Relaxed structures from a DFT study of P substituting for Ni at the Σ9 (221)[1-10] symmetric tilt grain boundary in CsCl-type NiAl

They can include metastable forms and reference structures, such as a clean host or a free molecule. Learned potentials proposed many of the starting structures, and made any amorphous part.

A periodic cell (Al84Ni83P), relaxed in r2SCAN with the first 21 atoms held:
168
Lattice="6.075 6.075 0 -6.075 6.075 0 0 0 27.7289" pbc="T T T"
Al -4.05 4.291 0.31
Al 0 4.291 0.31
Al 4.05 4.291 0.31
Ni 0 2.107 1.282
Ni -4.05 6.519 1.345
Ni 0 6.519 1.345
Ni 4.05 6.519 1.345
Ni -2.025 8.182 1.282
Ni 2.025 8.182 1.282
Ni -2.025 4.365 26.165
Ni 2.025 4.366 26.165
Ni 0 10.44 26.165
Ni -4.05 5.968 26.339
Ni 0 5.968 26.339
Ni 4.05 5.968 26.339
Al -2.025 2.268 27.45
Al 2.025 2.268 27.45
Al 0 8.343 27.45
Al 0 0.327 27.491
Al -2.025 6.402 27.491
Al 2.025 6.402 27.491
Al -2.025 5.581 2.276
Al 2.025 5.582 2.276
Al 0 11.656 2.276
Al -2.024 2.737 2.736
Al 2.025 2.736 2.738
Ni -4.051 4.204 2.73
Ni 0 4.204 2.732
Ni 4.047 4.204 2.732
Al -0.001 8.812 2.736
Ni 2.025 7.667 3.65
Ni 0 1.586 3.652
Ni -2.026 7.66 3.652
Al -4.05 6.259 3.995
Al 0.001 6.261 3.994
Al 4.049 6.261 3.994
Ni -2.023 4.811 4.522
Ni 2.024 4.807 4.521
Ni -0.004 10.885 4.522
Al 0.002 3.519 5.026
Al -2.028 9.594 5.026
Al 2.025 9.602 5.023
Ni -2.026 2.17 5.417
Ni 2.024 2.159 5.428
Ni 0 8.245 5.418
Al -0.002 0.803 5.941
Al -2.024 6.878 5.941
Al 2.025 6.881 5.933
Ni -4.051 5.548 6.4
Ni 0.004 5.542 6.393
Ni 4.045 5.542 6.393
Al -2.024 4.19 6.895
Al 2.023 4.18 6.893
Al -0.005 10.264 6.895
Ni 0 2.828 7.383
Ni -2.03 8.903 7.383
Ni 2.023 8.917 7.369
Al -4.053 7.568 7.84
Al -0.001 7.579 7.81
Al 4.046 7.579 7.81
Ni -0.008 0.144 8.344
Ni -2.022 6.22 8.343
Ni 2.023 6.212 8.323
Al -4.053 4.875 8.765
Al 0 4.858 8.766
Al 4.044 4.858 8.766
Ni 2.022 3.547 9.276
Ni -2.028 3.56 9.279
Ni -0.003 9.635 9.28
Al 2.021 8.214 9.731
Al -0.005 2.131 9.767
Al -2.028 8.206 9.767
Ni 0.007 6.848 10.103
Ni 4.035 6.847 10.104
Ni -4.053 6.839 10.183
Al -2.025 5.603 10.848
Al 2.02 5.581 10.845
Al -0.007 11.678 10.849
Ni -4.053 4.137 11.057
Ni -0.015 4.129 11.082
Ni 4.059 4.129 11.083
Al -2.017 2.785 11.588
Al 2.02 2.823 11.581
Al -0.018 8.86 11.588
Ni 2.019 7.771 12.214
Ni 0.013 1.76 12.348
Ni -2.05 7.835 12.348
Ni 0.034 6.237 12.417
Ni 4.004 6.237 12.417
Ni -4.056 6.169 12.57
Al 2.019 9.761 13.428
Al -1.914 5.762 13.538
Al -0.123 11.838 13.539
Al 0.017 3.857 13.57
Al 2.019 5.799 13.63
Al -2.055 9.932 13.57
Al -4.056 7.998 14.111
Al -0.04 7.915 14.168
Al 4.079 7.916 14.168
P -4.055 5.561 14.932
Ni 2.019 4.018 15.176
Ni -2.2 4.093 15.164
Ni -0.019 5.665 15.195
Ni 4.059 5.665 15.195
Ni 0.161 10.167 15.163
Al -0.025 0.501 16.156
Al -2.009 6.574 16.156
Al 2.02 6.586 16.151
Al -0.011 3.376 16.605
Ni -4.054 7.931 16.581
Ni 0.008 7.99 16.594
Ni 4.033 7.991 16.594
Al -2.023 9.451 16.605
Al 2.02 9.379 16.829
Ni -2 4.516 17.584
Ni 2.022 4.54 17.555
Ni -0.031 10.592 17.585
Al 0.001 5.921 17.89
Al 4.04 5.921 17.89
Al -4.055 5.916 17.979
Ni 0.009 1.284 18.377
Ni 2.021 7.322 18.425
Ni -2.043 7.358 18.377
Al -2.028 2.555 18.923
Al 2.021 2.569 18.903
Al -0.006 8.63 18.923
Ni -0.006 3.916 19.302
Ni -2.026 9.99 19.302
Ni 2.021 9.995 19.351
Al 2.021 5.276 19.849
Al -2.024 5.291 19.855
Al -0.009 11.366 19.856
Ni -4.054 6.63 20.334
Ni 0 6.615 20.299
Ni 4.043 6.615 20.299
Al -0.007 1.9 20.784
Al -2.026 7.975 20.784
Al 2.021 7.968 20.8
Ni -2.034 3.25 21.28
Ni 2.021 3.249 21.265
Ni 0.001 9.324 21.28
Al -4.054 4.59 21.733
Al -0.004 4.583 21.716
Al 4.047 4.583 21.716
Ni -2.025 5.952 22.249
Ni -0.009 12.028 22.25
Ni 2.021 5.939 22.25
Al -4.053 7.304 22.677
Al -0.001 7.295 22.668
Al 4.044 7.295 22.668
Ni -0.007 2.537 23.182
Ni -2.023 8.612 23.182
Ni 2.022 8.61 23.185
Al 2.022 3.947 23.65
Al -2.028 3.953 23.654
Al -0.002 10.028 23.653
Ni -4.053 5.31 24.036
Ni -0.004 5.304 24.03
Ni 4.047 5.304 24.03
Al -0.004 0.496 24.755
Al -2.025 6.571 24.755
Al 2.023 6.568 24.753
Ni -4.053 8.039 24.973
Ni -0.001 8.039 24.969
Ni 4.045 8.038 24.97
Al -0.002 3.271 25.518
Al -2.025 9.346 25.518
Al 2.024 9.346 25.519

A slab (Al84Ni83P), relaxed in r2SCAN with the first 21 atoms held:
168
Lattice="6.075 6.075 0 -6.075 6.075 0 0 0 39.63" pbc="T T F"
Ni -2.024 4.349 16.581
Ni 2.026 4.349 16.581
Ni 0.001 10.424 16.581
Ni -4.049 5.957 16.733
Ni 0.001 5.957 16.733
Ni 4.051 5.957 16.733
Al -2.024 2.251 17.849
Al 2.026 2.251 17.849
Al 0.001 8.326 17.849
Al 0.001 0.313 17.891
Al -2.024 6.388 17.891
Al 2.026 6.388 17.891
Al -4.049 4.27 18.435
Al 0.001 4.27 18.435
Al 4.051 4.27 18.435
Ni 0.001 2.087 19.417
Ni -2.024 8.162 19.417
Ni 2.026 8.162 19.417
Ni -4.049 6.499 19.472
Ni 0.001 6.499 19.472
Ni 4.051 6.499 19.472
Al 0.003 0.61 6.496
Al -2.022 6.685 6.496
Al 2.028 6.685 6.496
Ni -4.047 8.02 7.013
Ni 0.003 8.02 7.013
Ni 4.053 8.02 7.013
Al 0.002 3.304 7.236
Al -2.023 9.379 7.236
Al 2.027 9.379 7.236
Ni -2.022 4.577 7.86
Ni 2.028 4.577 7.86
Ni 0.003 10.652 7.86
Al -4.048 5.936 8.208
Al 0.002 5.936 8.208
Al 4.052 5.935 8.208
Ni 0.002 1.225 8.837
Ni -2.023 7.3 8.837
Ni 2.027 7.299 8.837
Al -2.024 2.574 9.283
Al 2.026 2.574 9.283
Al 0.001 8.649 9.283
Ni 0.002 3.94 9.694
Ni -2.023 10.015 9.694
Ni 2.027 10.015 9.694
Al -2.024 5.277 10.21
Al 2.026 5.277 10.21
Al 0.001 11.352 10.21
Ni -4.049 6.618 10.672
Ni 0.001 6.618 10.672
Ni 4.051 6.618 10.672
Al 0.001 1.907 11.177
Al -2.024 7.981 11.177
Al 2.026 7.981 11.177
Ni -2.024 3.257 11.645
Ni 2.025 3.257 11.645
Ni 0 9.332 11.645
Al -4.049 4.59 12.102
Al 0.001 4.591 12.102
Al 4.05 4.59 12.102
Ni -2.025 5.953 12.623
Ni 2.024 5.953 12.623
Ni -0.001 12.028 12.623
Al -4.05 7.306 13.047
Al 0 7.306 13.047
Al 4.05 7.306 13.047
Ni 0 2.539 13.567
Ni -2.025 8.614 13.568
Ni 2.025 8.614 13.568
Al -2.025 3.953 14.038
Al 2.025 3.953 14.038
Al 0 10.027 14.038
Ni -4.051 5.316 14.409
Ni -0.001 5.316 14.409
Ni 4.049 5.316 14.409
Al 0 0.491 15.147
Al -2.025 6.566 15.147
Al 2.025 6.566 15.147
Ni -4.051 8.033 15.359
Ni -0.001 8.033 15.359
Ni 4.049 8.033 15.359
Al 0.001 3.279 15.897
Al -2.024 9.354 15.898
Al 2.026 9.354 15.898
Al -2.024 5.572 20.414
Al 2.026 5.572 20.414
Al 0.001 11.648 20.412
Al -2.027 2.722 20.874
Al 2.027 2.722 20.874
Ni -4.052 4.189 20.868
Ni -0.001 4.189 20.868
Ni 4.05 4.189 20.868
Al 0 8.795 20.874
Ni 0 1.583 21.794
Ni -2.025 7.652 21.8
Ni 2.024 7.651 21.8
Al 0 6.248 22.138
Al -4.05 6.252 22.134
Al 4.051 6.251 22.135
Ni -2.029 4.802 22.667
Ni 2.029 4.803 22.667
Ni 0 10.874 22.659
Al 0 3.516 23.169
Al -2.022 9.587 23.171
Al 2.022 9.587 23.171
Ni -2.028 2.157 23.574
Ni 2.026 2.157 23.574
Ni -0.001 8.223 23.578
Al 0 0.797 24.083
Al -2.025 6.866 24.097
Al 2.025 6.866 24.097
Ni -4.052 5.537 24.536
Ni 0 5.534 24.544
Ni 4.052 5.537 24.537
Al -2.027 4.181 25.048
Al 2.026 4.18 25.049
Al 0 10.253 25.036
Ni -0.001 2.827 25.521
Ni -2.02 8.895 25.528
Ni 2.018 8.895 25.528
Al -4.047 7.568 25.978
Al -0.001 7.556 25.992
Al 4.045 7.568 25.98
Ni 0 0.136 26.474
Ni -2.024 6.202 26.519
Ni 2.023 6.202 26.518
Al -4.054 4.857 26.908
Al -0.001 4.859 26.922
Al 4.051 4.858 26.908
Ni -2.029 3.563 27.436
Ni 2.028 3.562 27.437
Ni -0.001 9.625 27.419
Al -0.001 2.133 27.887
Al -2.021 8.196 27.911
Al 2.018 8.197 27.911
Ni -4.047 6.821 28.291
Ni -0.002 6.817 28.334
Ni 4.044 6.821 28.294
Al -0.001 11.671 29.012
Al -2.021 5.602 29.136
Al 2.018 5.601 29.138
Ni -4.047 4.139 29.214
Ni 0 4.144 29.234
Ni 4.046 4.139 29.213
Al -2.032 2.773 29.723
Al 2.029 2.771 29.723
Al -0.001 8.902 29.725
Ni -0.002 1.746 30.377
Ni -1.986 7.852 30.476
Ni 1.985 7.852 30.475
Ni -4.019 6.224 30.626
Ni 4.018 6.223 30.627
Ni 0 6.218 30.691
Al -3.848 3.851 31.623
Al 3.845 3.851 31.622
Al 0 3.861 31.666
Al 0 11.968 31.757
Al -2.082 6.1 32.103
Al 2.08 6.101 32.103
Al -4.165 7.903 32.313
Al 4.164 7.903 32.313
Al -0.003 8.009 32.312
Ni -1.934 4.027 33.14
Ni 1.934 4.028 33.141
Ni -4.232 5.512 33.143
Ni 4.23 5.51 33.142
Ni -0.001 5.684 33.154
P 0 10.213 33.428

A slab (Al84Ni83P), relaxed in r2SCAN with the first 21 atoms held:
168
Lattice="6.075 6.075 0 -6.075 6.075 0 0 0 39.63" pbc="T T F"
Ni -2.024 4.349 16.581
Ni 2.026 4.349 16.581
Ni 0.001 10.424 16.581
Ni -4.049 5.957 16.733
Ni 0.001 5.957 16.733
Ni 4.051 5.957 16.733
Al -2.024 2.251 17.849
Al 2.026 2.251 17.849
Al 0.001 8.326 17.849
Al 0.001 0.313 17.891
Al -2.024 6.388 17.891
Al 2.026 6.388 17.891
Al -4.049 4.27 18.435
Al 0.001 4.27 18.435
Al 4.051 4.27 18.435
Ni 0.001 2.087 19.417
Ni -2.024 8.162 19.417
Ni 2.026 8.162 19.417
Ni -4.049 6.499 19.472
Ni 0.001 6.499 19.472
Ni 4.051 6.499 19.472
Al 0.006 0.61 6.496
Al -2.019 6.685 6.496
Al 2.031 6.685 6.496
Ni -4.044 8.021 7.013
Ni 0.006 8.021 7.013
Ni 4.056 8.021 7.013
Al 0.005 3.304 7.236
Al -2.02 9.379 7.236
Al 2.03 9.379 7.236
Ni -2.019 4.577 7.86
Ni 2.03 4.577 7.86
Ni 0.005 10.652 7.86
Al -4.045 5.936 8.208
Al 0.005 5.936 8.208
Al 4.055 5.936 8.208
Ni 0.005 1.225 8.837
Ni -2.02 7.3 8.837
Ni 2.03 7.3 8.837
Al -2.022 2.574 9.283
Al 2.028 2.575 9.283
Al 0.003 8.649 9.283
Ni 0.004 3.94 9.694
Ni -2.021 10.015 9.694
Ni 2.029 10.015 9.694
Al -2.022 5.277 10.21
Al 2.028 5.277 10.21
Al 0.003 11.352 10.21
Ni -4.046 6.619 10.672
Ni 0.004 6.619 10.672
Ni 4.054 6.618 10.672
Al 0.003 1.907 11.177
Al -2.022 7.982 11.177
Al 2.028 7.982 11.177
Ni -2.022 3.258 11.645
Ni 2.027 3.258 11.645
Ni 0.003 9.333 11.645
Al -4.048 4.591 12.102
Al 0.002 4.591 12.102
Al 4.052 4.591 12.102
Ni -2.024 5.954 12.623
Ni 2.026 5.954 12.624
Ni 0.001 12.029 12.623
Al -4.048 7.307 13.047
Al 0.002 7.306 13.047
Al 4.052 7.306 13.047
Ni 0.001 2.54 13.568
Ni -2.024 8.615 13.568
Ni 2.026 8.615 13.568
Al -2.024 3.953 14.038
Al 2.026 3.953 14.038
Al 0.001 10.028 14.038
Ni -4.05 5.316 14.408
Ni 0 5.316 14.409
Ni 4.05 5.316 14.409
Al 0.001 0.491 15.147
Al -2.024 6.566 15.147
Al 2.026 6.566 15.147
Ni -4.05 8.033 15.358
Ni 0 8.033 15.359
Ni 4.05 8.033 15.359
Al 0.001 3.279 15.898
Al -2.024 9.354 15.898
Al 2.026 9.354 15.898
Al -2.023 5.572 20.413
Al 2.026 5.571 20.413
Al 0.001 11.647 20.413
Al -2.022 2.722 20.873
Al 2.026 2.719 20.875
Ni -4.05 4.191 20.864
Ni 0.001 4.188 20.87
Ni 4.049 4.188 20.87
Al -0.001 8.797 20.873
Ni 0.001 1.576 21.8
Ni -2.024 7.651 21.8
Ni 2.026 7.659 21.792
Al -4.048 6.249 22.137
Al 0.004 6.251 22.134
Al 4.05 6.25 22.134
Ni -2.018 4.806 22.665
Ni 2.027 4.794 22.662
Ni -0.004 10.881 22.665
Al 0.003 3.509 23.173
Al -2.024 9.584 23.173
Al 2.027 9.596 23.162
Ni 2.026 2.146 23.584
Ni -2.026 2.157 23.567
Ni 0.004 8.233 23.568
Al 0 0.792 24.098
Al -2.02 6.868 24.098
Al 2.027 6.87 24.078
Ni -4.047 5.54 24.54
Ni 0.012 5.532 24.537
Ni 4.044 5.532 24.536
Al -2.019 4.184 25.044
Al 2.027 4.168 25.045
Al -0.001 10.259 25.044
Ni 0.003 2.819 25.534
Ni -2.024 8.894 25.534
Ni 2.028 8.907 25.504
Al -4.047 7.555 26.009
Al 0.003 7.567 25.969
Al 4.053 7.566 25.97
Ni -0.003 0.134 26.517
Ni -2.015 6.208 26.517
Ni 2.028 6.199 26.469
Al -4.047 4.876 26.907
Al 0.005 4.851 26.922
Al 4.05 4.851 26.922
Ni -2.02 3.561 27.427
Ni 2.028 3.555 27.435
Ni 0.001 9.636 27.427
Al 0.006 2.126 27.914
Al -2.026 8.201 27.913
Al 2.028 8.201 27.855
Ni 0.011 6.827 28.28
Ni 4.045 6.826 28.28
Ni -4.047 6.82 28.394
Al 2.028 5.587 29.036
Al -2.019 5.585 29.086
Al 0 11.66 29.086
Ni -4.045 4.118 29.173
Ni -0.001 4.131 29.255
Ni 4.06 4.132 29.255
Al -2.004 2.776 29.727
Al 2.029 2.852 29.733
Al -0.013 8.852 29.726
Ni 2.028 7.776 30.303
Ni 0.055 1.753 30.452
Ni -2.072 7.828 30.452
Ni 0.018 6.233 30.604
Ni 4.041 6.233 30.605
Ni -4.046 6.12 30.739
Al 2.031 9.82 31.547
Al -0.053 3.813 31.749
Al -1.962 9.888 31.749
Al -1.932 5.983 31.908
Al 2.029 6.006 31.919
Al -0.085 12.058 31.91
Al 0.016 7.942 32.321
Al 4.041 7.942 32.322
Al -4.047 7.96 32.253
Ni 2.03 4.045 33.143
Ni -2.283 4.098 33.13
Ni 0.053 5.653 33.142
Ni 4.004 5.653 33.142
Ni 0.27 10.172 33.128
P -4.046 5.583 33.259
